Relaxed point defects in Mg2BN2Cl (C2/c)

Each is one defect in a periodic cell, named by the atoms that it adds and removes. Nearby atoms may have rearranged, and its site needn't be the most stable one. Unless it was free, the lattice is the bulk crystal's, which may come from another functional.

N in place of one Mg atom (B12Cl12Mg23N25, charge +2, atomic moments summing to 0.7 μB), loosely relaxed in r2SCAN:
72
Lattice="-6.7283 3.244 6.1534 9.0378 6.488 -0.0697 -6.8283 6.488 -6.0489" pbc="T T T"
N -5.09 7.345 -5.333
N -4.391 8.512 -4.958
Mg -0.391 10.291 -5.018
N 0.599 12.363 -5.004
B 1.833 12.77 -4.868
B -3.039 8.521 -4.569
N -5.88 6.623 -4.485
N -1.817 8.827 -4.21
Mg -0.952 6.856 -4
Mg -5.703 6.176 -2.209
N 3.771 10.622 -2.158
Mg -1.619 8.96 -2.069
N -0.694 7.109 -1.98
Mg -5.861 12.439 -2.03
N -0.616 13.596 -1.978
N -5.307 10.422 -1.933
Mg -10.588 8.932 -1.836
Cl 0.368 10.431 -1.727
B -4.027 4.039 -1.557
B 0.583 7.155 -1.585
B -8.381 7.105 -1.512
Cl 5.128 7.331 -1.501
B -4.033 10.377 -1.52
Cl -3.788 13.812 -1.501
Cl 0.535 3.909 -1.286
Cl -3.832 7.33 -1.293
Cl -8.785 10.488 -1.275
N 1.852 7.243 -1.179
N -7.104 7.172 -1.116
Mg 2.491 9.254 -1.114
N -2.761 10.373 -1.125
Mg -1.796 12.199 -1.075
N -2.804 3.968 -1.028
Mg -1.879 5.836 -0.911
Mg -6.585 9.196 -0.907
Mg 2.029 7.066 0.877
Mg -2.554 10.285 0.941
Mg -6.953 6.999 0.991
N 2.685 9.067 0.987
N -1.69 12.152 1.006
Mg -2.749 3.959 1.104
N -6.333 8.986 1.138
N -1.774 5.808 1.151
Cl 4.133 5.607 1.465
B -0.496 5.833 1.536
B 3.908 9.071 1.525
B -0.436 12.214 1.458
Cl -4.974 12.373 1.51
Cl -0.564 8.921 1.608
B -5.066 9.057 1.564
Cl -0.791 2.6 1.71
Cl -9.668 8.74 1.768
Cl -4.948 5.7 1.908
N 0.787 5.799 1.928
N -8.225 5.74 2.006
Mg 6.045 7.164 2.009
N -3.799 9.063 1.988
Mg -2.822 13.485 1.974
N -3.908 2.564 2.136
Mg 1.275 3.769 2.067
Mg -2.939 7.175 2.099
Mg 1.441 10.272 2.05
Mg -3.594 9.223 4.043
Mg -8.277 5.923 4.095
N -2.872 7.254 4.212
N 1.571 10.412 4.159
B -1.614 7.169 4.65
B -6.352 3.933 4.888
Mg -4.129 5.881 4.963
N -0.347 7.151 5.086
Mg 0.271 9.111 5.117
N -5.095 3.991 5.475

N in place of one Mg atom (B12Cl12Mg23N25, charge -2, atomic moments summing to 0.7 μB), loosely relaxed in r2SCAN:
72
Lattice="-6.7283 3.244 6.1534 9.0378 6.488 -0.0697 -6.8283 6.488 -6.0489" pbc="T T T"
N -3.974 9.483 -5.267
Mg -0.344 10.281 -5.144
N 0.343 12.233 -5.039
B -2.867 9.023 -4.456
B 1.61 12.227 -4.55
N -4.199 8.648 -4.061
N -1.525 9 -4.144
Mg 3.681 10.365 -4.061
N -6.225 5.664 -3.981
Mg -0.854 7.072 -4
Mg -5.498 10.232 -3.949
Mg -1.47 9.103 -2.085
Mg -5.922 5.927 -2.034
Mg -10.487 9.128 -2.021
Mg -5.99 12.382 -2.032
N -0.708 13.655 -1.961
N -0.697 7.175 -1.906
N 3.798 10.388 -1.948
N -5.272 10.461 -1.867
Cl 0.466 4.04 -1.698
Cl 5.038 7.209 -1.591
B -3.975 3.859 -1.472
B -8.482 7.144 -1.452
B 0.568 7.131 -1.503
Cl -8.474 10.443 -1.472
B -3.991 10.413 -1.501
Cl 0.535 10.452 -1.472
Cl -3.992 13.732 -1.499
Cl -3.942 7.224 -1.256
N -2.703 3.866 -1.071
N 1.845 7.13 -1.105
N -2.713 10.427 -1.112
Mg -1.952 5.816 -1.042
N -7.228 7.173 -1.001
Mg 2.543 9.105 -0.999
Mg -1.988 12.385 -0.998
Mg -6.471 9.111 -0.919
Mg -2.553 3.799 0.986
Mg 1.987 7.014 0.969
Mg -2.578 10.334 0.968
N -1.826 5.752 1.066
Mg -7.207 7.16 1.108
N 2.692 8.983 1.08
N -6.324 9.057 1.136
N -1.837 12.273 1.075
Cl -0.597 2.462 1.418
Cl -5.137 5.727 1.544
B -0.568 5.782 1.505
Cl -0.594 8.932 1.5
B 3.967 9.016 1.482
B -5.061 9.071 1.542
B -0.571 12.252 1.497
Cl 3.994 5.751 1.581
Cl -5.036 12.158 1.554
N -3.795 2.5 1.936
N 0.694 5.755 1.943
Cl -9.376 8.751 1.902
N -8.348 5.693 1.988
Mg -3.105 7.062 1.982
Mg 6.013 7.064 2.003
N -3.793 9.035 1.956
Mg 1.426 10.259 2.049
Mg -3.659 9.096 4.021
Mg -8.22 5.818 4.071
N -2.942 7.147 4.06
N 1.525 10.374 4.113
B -6.194 3.912 4.485
B -1.691 7.123 4.523
N -4.904 4.008 4.684
Mg -4.258 5.855 4.98
N -0.432 7.158 4.97
Mg 0.338 9.104 5.129

N in place of one B atom (B11Cl12Mg24N25, charge +2), loosely relaxed in r2SCAN:
72
Lattice="-6.7283 3.244 6.1534 9.0378 6.488 -0.0697 -6.8283 6.488 -6.0489" pbc="T T T"
Mg -4.835 7.032 -5.091
N -4.139 8.986 -4.962
Mg -0.514 10.505 -5.029
N 0.371 12.363 -4.992
B 1.644 12.342 -4.592
B -2.872 9.043 -4.542
N -6.119 5.778 -4.122
N -1.611 9.072 -4.117
Mg 3.626 10.307 -4.105
Mg -5.339 10.189 -3.898
Mg -6.012 5.865 -2.037
N -0.688 7.182 -2.038
Mg -1.447 9.126 -2.048
Mg -10.438 9.169 -1.979
N 3.782 10.4 -2.027
N -5.223 10.433 -1.878
N -0.717 13.695 -1.934
Mg -2.131 5.81 -1.812
Cl 0.549 10.486 -1.674
Cl -3.976 13.729 -1.671
Cl 0.528 4.015 -1.565
Cl 5.085 7.289 -1.571
B -3.999 3.886 -1.529
B 0.549 7.148 -1.542
B -3.939 10.384 -1.476
B -8.489 7.146 -1.44
Cl -4.004 7.285 -1.441
Cl -8.445 10.507 -1.27
Mg -5.852 12.293 -1.263
N -2.718 3.961 -1.12
N 1.802 7.199 -1.076
N -2.68 10.418 -1.056
N -7.221 7.139 -1.02
Mg 2.499 9.18 -1.02
Mg -1.96 12.392 -0.982
Mg -6.46 9.059 -0.942
Mg -2.632 3.766 0.914
Mg 2.059 7.175 0.946
Mg -2.488 10.313 1.016
Mg -7.03 7.048 1.054
N -6.292 9.014 1.123
N 2.7 9.103 1.051
N -1.82 12.286 1.098
Cl -5.195 12.219 1.271
N -1.699 5.763 1.361
Cl -4.914 5.704 1.519
Cl 3.899 5.687 1.459
Cl -0.532 8.83 1.489
B 3.957 9.106 1.497
B -0.548 12.306 1.519
Cl -0.593 2.605 1.581
N -0.543 5.772 1.56
B -5.04 9.088 1.573
N 0.615 5.754 1.763
Cl -9.513 8.969 1.863
N -3.817 2.56 1.993
N -8.319 5.774 2.015
N -3.785 9.118 2.033
Mg -7.444 10.447 2.006
Mg 5.938 7.109 2.054
Mg 1.417 10.309 2.073
Mg -3.153 7.189 2.177
Mg -8.175 5.843 4.097
Mg -3.634 9.18 4.116
N 1.611 10.403 4.136
N -2.936 7.191 4.197
B -6.158 3.886 4.626
B -1.67 7.166 4.626
N -4.891 3.918 5.05
N -0.417 7.213 5.08
Mg 0.341 9.157 5.124
Mg -4.208 5.891 5.161

N in place of one B atom (B11Cl12Mg24N25, charge +1, atomic moments summing to 0.7 μB), loosely relaxed in r2SCAN:
72
Lattice="-6.7283 3.244 6.1534 9.0378 6.488 -0.0697 -6.8283 6.488 -6.0489" pbc="T T T"
Mg -4.829 7.029 -5.075
Mg -0.36 10.352 -5.122
N -4.124 8.988 -4.988
N 0.379 12.286 -5.015
B -2.858 9.052 -4.566
B 1.647 12.3 -4.594
N -6.121 5.774 -4.103
Mg -0.767 7.164 -4.086
N -1.593 9.068 -4.143
Mg 3.635 10.306 -4.059
Mg -5.404 10.215 -4.013
Mg -1.436 9.18 -2.066
Mg -5.996 5.871 -2.019
N -0.696 7.22 -1.987
Mg -10.463 9.136 -2.01
N -5.237 10.42 -1.964
N 3.8 10.409 -1.98
Mg -5.974 12.343 -1.914
N -0.718 13.671 -1.949
Cl 5.08 7.263 -1.552
Cl 0.575 10.505 -1.606
Cl -4.002 13.737 -1.598
B -3.98 3.893 -1.479
Cl 0.525 4.017 -1.482
B -8.491 7.147 -1.45
B 0.552 7.171 -1.517
B -3.968 10.409 -1.527
Mg -2.048 5.845 -1.431
Cl -8.477 10.497 -1.381
Cl -3.998 7.271 -1.339
N -2.703 3.94 -1.064
N 1.809 7.187 -1.068
N -2.712 10.445 -1.082
N -7.223 7.166 -1.026
Mg 2.533 9.151 -0.992
Mg -1.986 12.404 -0.978
Mg -6.465 9.106 -0.949
Mg -2.515 3.745 0.977
Mg 1.982 7.131 0.99
Mg -2.552 10.357 1.001
Mg -7.046 7.078 1.05
N -6.313 9.034 1.126
N 2.7 9.067 1.078
N -1.812 12.313 1.097
N -1.711 5.71 1.29
Cl 3.884 5.695 1.479
Cl -0.539 8.986 1.478
B 3.97 9.073 1.49
Cl -5.095 12.189 1.456
B -0.544 12.33 1.523
Cl -0.559 2.435 1.564
Cl -5.016 5.709 1.617
N -0.58 6.093 1.617
B -5.054 9.082 1.568
N 0.595 5.728 1.888
Cl -9.535 8.996 1.896
N -3.798 2.53 1.969
N -8.317 5.808 2.026
Mg 5.934 7.052 2.025
N -3.795 9.082 2.014
Mg -3.107 7.138 2.103
Mg 1.447 10.344 2.056
Mg -8.18 5.865 4.104
Mg -3.647 9.16 4.101
N 1.612 10.42 4.134
N -2.938 7.185 4.165
B -6.16 3.888 4.627
B -1.669 7.162 4.58
N -4.891 3.902 5.049
N -0.399 7.189 4.994
Mg -4.181 5.875 5.138
Mg 0.346 9.142 5.105

Mg in place of one Cl atom (B12Cl11Mg25N24, charge +1), loosely relaxed in r2SCAN:
72
Lattice="-6.7283 3.244 6.1534 9.0378 6.488 -0.0697 -6.8283 6.488 -6.0489" pbc="T T T"
Mg -4.667 7.005 -5.094
Mg -0.33 10.331 -5.11
N -4.095 9.007 -4.991
N 0.394 12.384 -5.007
B -2.827 9.046 -4.564
B 1.666 12.282 -4.596
N -6.097 5.84 -4.138
N -1.566 9.04 -4.132
Mg 3.652 10.311 -4.076
Mg -0.799 7.093 -4.037
Mg -1.439 9.131 -2.05
Mg -5.966 5.905 -2.022
N -0.71 7.181 -1.962
Mg -10.462 9.122 -1.99
N 3.763 10.435 -2.015
Mg -5.992 12.367 -1.998
N -5.198 10.44 -1.905
N -0.728 13.643 -1.947
B -4.005 3.934 -1.533
Cl 0.553 4.012 -1.511
B -8.494 7.141 -1.466
B 0.554 7.159 -1.533
Cl -3.973 7.27 -1.543
Cl 5.064 7.28 -1.528
B -3.938 10.402 -1.462
Cl -8.462 10.48 -1.534
Cl 0.537 10.511 -1.536
Cl -3.969 13.737 -1.525
N -2.746 3.977 -1.095
N -7.224 7.182 -1.052
N 1.816 7.19 -1.101
Mg -1.958 5.905 -0.987
Mg -6.459 9.135 -0.956
Mg 2.526 9.147 -1.01
N -2.672 10.414 -1.041
Mg -1.971 12.374 -0.934
Mg -2.823 4.001 0.996
Mg -7.07 7.087 1.035
Mg 1.872 7.118 0.973
Mg -2.512 10.311 1.031
N -1.832 5.81 1.098
N -6.301 9.027 1.122
N 2.663 9.045 1.075
N -1.808 12.275 1.132
Mg -0.636 1.792 1.209
Cl 3.863 5.643 1.457
B -0.569 5.779 1.533
B 3.924 9.04 1.504
Cl -5.061 12.233 1.54
B -0.538 12.302 1.543
Cl -5.019 5.694 1.555
Cl -9.5 8.907 1.597
Cl -0.533 8.944 1.606
B -5.039 9.063 1.561
N -3.842 2.515 1.995
N -8.306 5.792 2.029
N 0.695 5.772 1.966
N -3.781 9.052 2.006
Mg 1.593 3.903 2.067
Mg 5.781 6.999 2.065
Mg -3.031 7.118 2.106
Mg 1.455 10.34 2.088
Mg -8.199 5.931 4.101
Mg -3.652 9.151 4.088
N -2.92 7.192 4.181
N 1.609 10.458 4.194
B -6.148 3.909 4.65
B -1.657 7.165 4.61
N -0.389 7.195 5.035
N -4.876 3.919 5.055
Mg -4.167 5.892 5.138
Mg 0.311 9.142 5.068

Mg in place of one Cl atom (B12Cl11Mg25N24, charge +3), relaxed in r2SCAN:
72
Lattice="-6.7283 3.244 6.1534 9.0378 6.488 -0.0697 -6.8283 6.488 -6.0489" pbc="T T T"
Mg -0.273 10.412 -5.228
Mg -4.793 7.061 -5.049
N -4.001 8.977 -5.007
N 0.361 12.473 -5.036
B -2.741 9.061 -4.564
B 1.64 12.396 -4.604
N -1.472 9.12 -4.155
N -6.136 5.827 -4.118
Mg -0.762 7.154 -4.044
Mg 3.661 10.361 -4.03
Mg -1.068 13.22 -3.761
Mg -1.366 9.216 -2.08
Mg -6.031 12.287 -2.089
Mg -6.026 5.922 -2.026
N -0.693 7.202 -1.951
N -5.168 10.428 -2.003
N 3.852 10.483 -1.963
N -0.822 13.656 -1.82
Cl -4.092 13.899 -1.768
Cl -8.555 10.543 -1.732
B -3.93 3.981 -1.457
B 0.57 7.185 -1.513
Cl 5.184 7.293 -1.534
B -3.922 10.408 -1.515
Cl 0.622 10.537 -1.46
B -8.56 7.188 -1.416
Cl -4.058 7.291 -1.409
N 1.837 7.218 -1.081
N -7.269 7.261 -1.095
N -2.667 10.451 -1.052
N -2.651 3.973 -1.016
Mg -2.043 6.047 -0.957
Mg -6.374 9.133 -1.011
Mg 2.585 9.171 -1.022
Mg -2.117 12.442 -0.854
Mg 6.961 7.833 0.102
Mg -7.094 7.231 0.96
Mg 1.936 7.184 1.006
Mg -2.484 10.338 1.021
Mg -2.543 4.049 1.112
N -1.83 5.958 1.11
N -6.253 9.108 1.087
N 2.883 9.072 1.058
Cl -0.386 2.739 1.16
N -1.81 12.297 1.168
B 4.175 8.939 1.337
Cl 3.871 5.62 1.393
Cl -5.016 12.311 1.403
B -0.547 5.907 1.495
B -4.997 9.142 1.546
B -0.515 12.348 1.464
Cl -9.498 8.991 1.603
N -3.556 2.297 1.739
Cl -5.111 5.712 1.825
N 0.721 5.804 1.886
N -8.263 5.868 1.899
Cl -0.254 9.045 1.863
Mg 1.707 3.957 1.956
N -3.746 9.111 2.023
Mg 1.782 10.553 1.959
Mg -3.099 7.16 2.126
Mg -8.36 6.015 3.883
Mg -3.704 2.596 3.98
Mg -3.631 9.211 4.102
N -2.973 7.244 4.202
N 1.546 10.694 4.317
Mg 0.494 8.882 4.36
B -1.688 7.193 4.565
B -6.183 4.07 4.712
N -0.402 7.15 4.919
N -4.897 3.932 5.007
Mg -3.74 5.628 5.15

Mg in place of one Cl atom (B12Cl11Mg25N24, charge -1), relaxed in r2SCAN:
72
Lattice="-6.7283 3.244 6.1534 9.0378 6.488 -0.0697 -6.8283 6.488 -6.0489" pbc="T T T"
N -3.936 9.146 -5.053
Mg -0.262 10.336 -5.11
Mg -4.804 7.215 -4.94
N 0.408 12.303 -4.948
B -2.693 9.129 -4.607
B 1.696 12.252 -4.591
N -6.062 5.718 -4.162
Mg -0.804 7.078 -4.069
N -1.453 9.052 -4.118
Mg 3.659 10.277 -4.088
Mg -5.286 10.188 -3.868
Mg -6.004 5.905 -2.071
Mg -1.417 9.125 -2.059
N -0.717 7.161 -1.975
N 3.682 10.415 -2.014
Mg -5.96 12.395 -2.021
N -0.72 13.695 -1.985
Mg -1.516 2.607 -1.864
Mg -10.513 9.163 -1.909
N -5.177 10.512 -1.796
Cl 5.047 7.281 -1.658
B -4.069 3.987 -1.595
Cl 0.567 3.989 -1.536
B -8.503 7.141 -1.461
B 0.546 7.122 -1.548
Cl -4.002 7.306 -1.538
Cl -8.44 10.473 -1.522
Cl 0.524 10.498 -1.507
Cl -3.93 13.718 -1.472
B -3.91 10.448 -1.416
N -2.802 4.077 -1.232
N 1.811 7.144 -1.125
Mg -6.425 9.058 -1.053
Mg -1.995 5.917 -0.995
N -7.252 7.112 -1.001
Mg 2.491 9.121 -0.998
N -2.626 10.414 -1.047
Mg -1.913 12.374 -0.966
Mg -2.76 3.757 0.858
Mg 1.903 7.03 0.962
Mg -2.51 10.306 1.022
N -1.83 5.719 1.067
Mg -7.09 7.075 1.075
N -6.317 9.014 1.088
N 2.562 9.016 1.062
N -1.781 12.265 1.118
Mg -0.616 2.018 1.316
Cl 3.977 5.783 1.43
Cl -5.069 5.738 1.524
B -0.567 5.695 1.515
B -5.054 9.032 1.515
Cl -0.577 8.901 1.556
Cl -9.544 9.009 1.573
B 3.792 9.093 1.581
Cl -5.035 12.163 1.563
B -0.53 12.303 1.59
N 0.697 5.698 1.961
Mg 5.884 7.205 1.956
N -3.791 9.008 1.955
N -4.008 2.645 2.122
N -8.318 5.792 2.122
Mg -3.031 7.05 2.057
Mg 1.402 10.324 2.108
Mg -3.67 9.111 4.03
N -2.882 7.183 4.127
N 1.63 10.374 4.157
B -1.628 7.181 4.582
B -6.149 3.902 4.674
N -0.366 7.229 5.025
N -4.9 3.98 5.143
Mg -4.131 5.913 5.138
Mg 0.307 9.211 5.17

Mg in place of one Cl atom (B12Cl11Mg25N24, charge -3), loosely relaxed in r2SCAN:
72
Lattice="-6.7283 3.244 6.1534 9.0378 6.488 -0.0697 -6.8283 6.488 -6.0489" pbc="T T T"
Mg -0.285 10.223 -5.157
N -4.004 9.118 -5.095
Mg -4.864 7.174 -5.042
N 0.285 12.088 -4.943
B -2.764 9.084 -4.631
B 1.417 12.555 -4.278
N -6.213 5.891 -4.192
Mg 3.564 10.452 -4.166
Mg -0.845 7.047 -4.072
N -1.532 9.002 -4.119
Mg -7.327 8.41 -4.045
Mg -5.302 10.234 -3.852
Mg -5.99 6.042 -2.132
N 3.722 10.51 -2.071
N -0.699 7.145 -1.982
Mg -10.484 9.089 -1.95
Mg -1.448 9.11 -2.047
Mg -5.908 12.448 -2.046
Mg -1.459 2.559 -1.851
B -8.355 7.134 -1.935
N -0.724 13.679 -1.948
N -5.143 10.596 -1.751
B -4.034 4.015 -1.625
Cl 0.606 4.017 -1.613
B 0.569 7.136 -1.572
Cl 5.048 7.238 -1.631
Cl 0.53 10.421 -1.469
Cl -3.882 7.349 -1.378
Cl -8.508 10.528 -1.369
B -3.876 10.527 -1.383
Cl -3.92 13.742 -1.399
N -2.767 4.028 -1.229
N 1.836 7.172 -1.158
Mg -6.431 9.047 -1.144
Mg -1.96 5.879 -0.984
N -7.272 7.121 -1.034
Mg 2.561 9.16 -1.05
N -2.59 10.459 -1.021
Mg -1.817 12.409 -0.901
Mg -2.521 3.624 0.833
Mg 1.935 7.071 0.929
Mg -7.185 7.077 0.973
N 2.638 9.041 1.026
N -1.812 5.705 1.073
N -6.351 9.017 1.071
Mg -2.557 10.356 1.05
N -1.835 12.312 1.199
Cl -5.126 5.739 1.545
B -0.55 5.715 1.519
Cl 3.881 5.76 1.462
Cl -0.584 8.941 1.536
B -5.091 9.027 1.501
B 3.889 9.086 1.517
Cl -5.034 12.125 1.628
B -0.575 12.323 1.645
Cl -9.629 9.01 1.694
N -3.823 9 1.935
N -3.903 2.594 2.04
N 0.716 5.773 1.952
Mg -3.082 7.023 2.002
Mg 5.983 7.059 2.031
N -8.346 5.789 2.133
Mg 1.426 10.332 2.057
Mg -3.675 9.092 4.009
N -2.899 7.167 4.072
N 1.62 10.314 4.106
B -1.639 7.147 4.518
B -6.158 3.858 4.617
N -0.386 7.177 4.965
N -4.901 3.95 5.054
Mg -4.128 5.874 5.081
Mg 0.377 9.144 5.262

Mg in place of one Cl atom (B12Cl11Mg25N24, charge +2, atomic moments summing to 0.2 μB), relaxed in r2SCAN:
72
Lattice="-6.7283 3.244 6.1534 9.0378 6.488 -0.0697 -6.8283 6.488 -6.0489" pbc="T T T"
Mg -0.326 10.36 -5.165
N 0.402 12.518 -5.201
Mg -4.807 7.076 -5.095
N -4.072 9.019 -5.032
B 1.658 12.428 -4.688
B -2.808 9.058 -4.592
N -1.546 9.068 -4.153
N -6.141 5.818 -4.14
Mg -0.812 7.104 -4.053
Mg 3.704 10.354 -4.057
Mg -0.972 13.355 -3.887
Mg -5.939 5.905 -2.057
Mg -1.418 9.16 -2.073
Mg -5.996 12.318 -2.054
N -0.686 7.186 -1.971
Mg -10.515 9.101 -2.038
N -5.179 10.427 -1.973
N 3.918 10.441 -1.974
N -0.749 13.656 -1.899
Cl -8.532 10.515 -1.694
Cl -4.058 13.881 -1.611
B -3.87 3.832 -1.454
B -8.494 7.167 -1.469
Cl -3.942 7.219 -1.474
B 0.574 7.178 -1.524
Cl 5.107 7.177 -1.497
B -3.929 10.406 -1.499
Cl 0.6 10.527 -1.545
N -7.207 7.221 -1.125
N 1.835 7.225 -1.079
N -2.605 3.753 -0.953
Mg -1.939 5.922 -0.975
Mg -6.466 9.17 -1.025
Mg 2.572 9.186 -1.009
N -2.668 10.445 -1.05
Mg -1.998 12.404 -0.9
Mg -2.156 1.686 -0.106
Mg -6.985 7.147 0.924
Mg 1.954 7.157 0.994
Mg -2.473 10.353 1.029
N -1.787 5.94 1.087
N -6.284 9.096 1.053
N 2.771 9.091 1.102
N -1.756 12.308 1.146
Mg -2.661 4.119 1.21
Cl -0.491 2.665 1.392
B 4.063 8.999 1.404
Cl 3.913 5.646 1.518
B -0.516 5.894 1.5
B -5.029 9.141 1.513
Cl -5.036 12.313 1.487
B -0.471 12.37 1.505
Cl -9.552 8.99 1.558
Cl -4.955 5.672 1.656
Cl -0.435 9.021 1.725
N -3.665 2.388 1.793
N 0.744 5.813 1.922
N -8.216 5.886 1.928
Mg 1.62 3.924 1.993
N -3.78 9.124 1.993
Mg -3.029 7.208 2.078
Mg 1.534 10.446 2.073
Mg -7.783 6.339 3.884
Mg -3.695 9.172 4.073
N -2.95 7.236 4.159
N 1.516 10.701 4.301
B -1.684 7.16 4.576
B -6.21 4.083 4.685
Mg 0.549 8.893 4.845
N -4.922 3.947 4.988
N -0.411 7.112 4.981
Mg -4.078 5.85 5.109

Mg in place of one Cl atom (B12Cl11Mg25N24, charge -2, atomic moments summing to 0.3 μB), relaxed in r2SCAN:
72
Lattice="-6.7283 3.244 6.1534 9.0378 6.488 -0.0697 -6.8283 6.488 -6.0489" pbc="T T T"
Mg -4.841 7.086 -5.091
N -4.049 9.052 -5.057
Mg -0.304 10.262 -5.139
N 0.308 12.145 -4.974
B -2.802 9.056 -4.598
B 1.402 12.575 -4.213
N -6.215 5.929 -4.129
Mg -0.837 7.07 -4.051
N -1.557 9.018 -4.114
Mg 3.552 10.457 -4.141
Mg -7.312 8.379 -3.957
Mg -0.902 13.485 -4.003
Mg -5.297 10.314 -3.933
Mg -5.94 6.008 -2.073
B -8.357 7.098 -1.99
N -0.693 7.155 -1.969
Mg -10.471 9.063 -1.974
Mg -1.441 9.12 -2.037
N 3.762 10.489 -2.047
Mg -5.937 12.425 -2.04
N -0.726 13.642 -1.953
N -5.156 10.551 -1.82
B -4 3.971 -1.585
Cl 0.583 3.996 -1.565
B 0.576 7.142 -1.561
Cl 5.076 7.234 -1.584
Cl 0.549 10.431 -1.459
Cl -3.951 13.748 -1.451
Cl -3.88 7.329 -1.413
Cl -8.495 10.511 -1.411
B -3.893 10.495 -1.421
N -2.732 3.983 -1.176
N -7.245 7.198 -1.116
N 1.843 7.177 -1.146
Mg -1.953 5.879 -0.982
Mg -6.432 9.108 -1.04
Mg 2.575 9.152 -1.041
N -2.617 10.454 -1.028
Mg -1.864 12.412 -0.906
Mg -2.493 3.694 0.897
Mg -7.207 7.1 0.916
Mg 1.928 7.092 0.939
N 2.669 9.043 1.038
Mg -2.566 10.356 1.047
N -1.829 5.733 1.083
N -6.349 9.026 1.094
N -1.863 12.32 1.189
Cl 3.852 5.703 1.448
Cl -5.138 5.744 1.522
B -0.565 5.749 1.523
B -5.089 9.036 1.529
Cl -0.575 8.962 1.548
B 3.931 9.068 1.491
Cl -5.054 12.153 1.609
B -0.594 12.328 1.602
Cl -9.598 8.983 1.681
N 0.703 5.797 1.948
N -3.85 2.549 1.996
Mg -3.101 7.035 2.029
N -3.821 9.012 1.96
Mg 1.437 10.339 2.039
N -8.353 5.796 2.059
Mg -3.647 9.11 4.034
N -2.915 7.162 4.102
N 1.613 10.375 4.114
Mg -8.175 5.853 4.168
B -1.651 7.138 4.539
B -6.157 3.878 4.606
N -4.89 3.924 5.023
N -0.396 7.164 4.981
Mg -4.142 5.864 5.101
Mg 0.404 9.108 5.214

Mg in place of one N atom (B12Cl12Mg25N23, charge +1), relaxed in r2SCAN:
72
Lattice="-6.7283 3.244 6.1534 9.0378 6.488 -0.0697 -6.8283 6.488 -6.0489" pbc="T T T"
Mg -4.876 7.097 -5.084
Mg -0.368 10.277 -5.137
N -4.141 9.031 -4.971
N 0.298 12.278 -4.989
B 1.57 12.268 -4.586
B -2.872 9.035 -4.549
N -1.604 9.008 -4.136
N -6.227 5.905 -4.022
Mg -0.864 7.059 -4.044
Mg 3.607 10.354 -4.036
Mg -7.577 7.746 -2.901
N -0.475 13.661 -2.086
N -0.651 7.152 -1.991
Mg -10.508 9.106 -1.993
Mg -1.407 9.096 -2.043
N 3.851 10.465 -1.992
Mg -5.865 12.463 -2.027
Mg -5.672 5.983 -1.905
N -5.087 10.558 -1.924
Cl -8.351 10.278 -1.728
Cl 0.605 4.022 -1.634
B 0.616 7.162 -1.578
Cl 0.602 10.494 -1.556
B -3.917 3.921 -1.508
Cl 5.069 7.26 -1.494
B -3.823 10.506 -1.503
Cl -3.736 13.76 -1.529
Cl -3.734 7.379 -1.333
N -2.668 3.946 -1.052
N 1.872 7.209 -1.135
N -2.573 10.45 -1.051
Mg 2.586 9.169 -1.01
Mg -1.838 5.856 -0.944
B -8.716 7.092 -0.936
Mg -6.139 9.125 -0.935
Mg -1.789 12.339 -0.874
Mg 1.86 7.134 0.929
Mg -2.696 3.89 1.013
Mg -7.41 7.127 1.019
Mg -2.58 10.315 1.037
N -1.846 5.77 1.146
N -6.393 8.964 1.1
N 2.657 9.047 1.079
Cl -0.551 2.542 1.185
N -1.869 12.275 1.197
Cl -5.188 5.733 1.314
Cl 3.812 5.62 1.402
B 3.915 9.047 1.507
Cl -5.079 12.235 1.489
B -0.586 5.812 1.579
Cl -0.579 8.95 1.568
B -5.136 9 1.576
B -0.61 12.281 1.649
Cl -9.685 9.001 1.756
Mg 5.68 6.962 1.938
N -3.849 2.494 1.993
N 0.693 5.819 1.966
Mg -3.141 7.063 2.047
N -3.869 9.024 1.994
Mg 1.572 3.941 2.062
Mg 1.417 10.328 2.091
N -8.392 5.753 2.166
N -2.896 7.138 4.133
Mg -3.644 9.108 4.07
Mg -8.145 5.857 4.192
N 1.626 10.375 4.175
B -1.627 7.126 4.549
B -6.14 3.882 4.64
N -4.864 3.94 5.046
N -0.363 7.174 4.994
Mg 0.301 9.147 5.11
Mg -4.179 5.912 5.154

Mg in place of one N atom (B12Cl12Mg25N23, charge +3), loosely relaxed in r2SCAN:
72
Lattice="-6.7283 3.244 6.1534 9.0378 6.488 -0.0697 -6.8283 6.488 -6.0489" pbc="T T T"
Mg -4.747 6.994 -5.177
Mg -0.354 10.267 -5.158
N 0.314 12.247 -5.084
N -4.15 8.986 -4.958
B 1.567 12.321 -4.668
B -2.876 9.031 -4.536
N -6.233 5.976 -4.068
N -1.613 9.049 -4.102
Mg 3.694 10.392 -4.11
Mg -0.905 7.117 -3.929
Mg -6.788 7.879 -3.119
N 3.784 10.393 -2.056
Mg -10.524 9.052 -2.039
Mg -1.361 9.199 -2.033
N -5.096 10.589 -1.95
N -0.801 13.545 -2.037
Mg -6.481 5.481 -1.923
B -8.556 6.912 -1.891
N -0.744 7.233 -1.883
Cl 0.43 4.046 -1.798
Cl -8.207 10.025 -1.724
B -3.999 3.968 -1.536
B 0.546 7.18 -1.52
Cl 5.107 7.302 -1.472
Cl -5.056 7.468 -1.484
B -3.845 10.48 -1.493
Cl -3.93 13.815 -1.403
Cl 0.676 10.485 -1.335
N -2.751 3.979 -1.073
N 1.818 7.143 -1.128
Mg 2.705 8.999 -1.043
N -2.612 10.399 -1.005
Mg -1.693 5.721 -0.935
Mg -2.006 12.374 -0.895
Mg -6.167 9.523 -0.619
Mg 1.848 7.182 0.95
Mg -2.718 3.919 1.012
N 2.716 9.043 1.034
Cl -0.479 2.651 1.086
N -1.82 5.781 1.12
Mg -2.45 10.325 1.082
N -1.791 12.315 1.132
N -6.32 9.071 1.327
Cl 3.808 5.639 1.418
Cl -5.004 5.695 1.492
B 3.969 9.03 1.475
B -0.559 5.824 1.557
Cl -5.065 12.266 1.612
B -0.524 12.341 1.555
Cl -0.509 8.943 1.667
B -5.023 9.113 1.705
Cl -9.603 8.957 1.751
N 0.714 5.848 1.946
Mg 5.766 6.977 1.857
Mg -6.881 7.167 1.88
N -3.798 2.481 1.963
Mg 1.753 4.092 2.003
N -3.743 9.056 2.042
Mg 1.495 10.343 2.033
N -8.314 5.793 2.092
Mg -3.019 7.094 2.111
Mg 0.935 5.999 3.981
Mg -3.6 9.116 4.128
N 1.63 10.377 4.129
Mg -8.397 5.709 4.196
N -2.953 7.13 4.195
B -6.137 3.881 4.596
B -1.679 7.084 4.595
N -4.851 3.924 4.991
N -0.405 7.112 4.992
Mg 0.357 9.055 5.022
Mg -4.254 5.905 5.151
